Relaxed point defects in Y4CoGa12 (Im-3m)

Each is one defect in a periodic cell, named by the atoms that it adds and removes. Nearby atoms may have rearranged, and its site needn't be the most stable one. Unless it was free, the lattice is the bulk crystal's, which may come from another functional.

One interstitial Si atom (Co4Ga48SiY16), relaxed in r2SCAN with the lattice free:
69
Lattice="0 -8.6284 -8.5213 8.5391 0 8.5214 -17.0783 -17.2568 -17.0427" pbc="T T T"
Ga -12.82 -24.024 -21.305
Ga -15.299 -21.648 -21.305
Co -12.908 -21.598 -21.305
Y -14.833 -19.549 -19.216
Ga -12.727 -21.616 -18.893
Ga -10.679 -21.611 -17.064
Ga -8.525 -23.473 -17.02
Ga -12.794 -19.437 -17.044
Ga -10.946 -17.251 -16.983
Ga -8.525 -19.699 -16.943
Ga -8.525 -21.617 -14.94
Y -10.755 -19.549 -14.873
Ga -12.779 -17.259 -14.937
Y -14.916 -15.116 -14.924
Ga -8.525 -17.55 -14.802
Y -10.584 -15.128 -14.838
Y -6.466 -15.128 -14.838
Ga -8.525 -19.494 -12.784
Ga -10.848 -17.374 -12.784
Ga -6.202 -17.374 -12.784
Si -8.525 -16.246 -12.784
Ga -8.525 -13.976 -12.784
Ga -8.525 -17.55 -10.766
Y -10.584 -15.128 -10.729
Y -6.466 -15.128 -10.729
Y -2.216 -10.921 -10.694
Y -2.078 -19.314 -10.558
Ga -4.271 -17.259 -10.63
Y -2.133 -15.116 -10.644
Ga -4.322 -12.987 -10.372
Ga -8.525 -12.868 -10.434
Ga -6.104 -17.251 -8.584
Ga -4.255 -15.124 -8.523
Ga -6.371 -12.982 -8.543
Ga -2.14 -12.982 -8.503
Ga -4.255 -10.808 -8.523
Ga -6.104 -8.623 -8.462
Co 0.014 -8.64 -8.441
Ga -4.188 -12.987 -6.674
Ga 0.014 -12.868 -6.612
Y -2.078 -10.685 -6.488
Y -6.294 -10.921 -6.352
Ga -4.271 -8.631 -6.416
Y -2.133 -6.488 -6.403
Ga 0.014 -8.586 -6.041
Ga -2.054 -12.692 -4.262
Ga 2.083 -12.692 -4.262
Ga 0.014 -10.745 -4.262
Ga -4.15 -10.54 -4.262
Ga 4.179 -10.54 -4.262
Ga -2.144 -8.618 -4.262
Ga 2.173 -8.618 -4.262
Ga -4.229 -6.767 -4.262
Ga 0.014 -6.49 -4.262
Ga -1.751 -4.392 -4.262
Co -4.141 -4.341 -4.262
Ga 0.014 -8.586 -2.484
Ga 4.299 -8.631 -2.109
Y 2.162 -6.488 -2.122
Ga 0.014 -4.36 -2.106
Y 2.107 -10.685 -2.037
Co 0.014 -8.64 -0.084
Ga 6.132 -8.623 -0.063
Ga 0.014 -2.442 -0.103
Ga 4.284 -6.495 -0.002
Ga 0.014 -6.216 -0.027
Ga 2.169 -4.354 0.018
Ga 4.217 -4.359 1.847
Y 2.107 -2.057 2.033
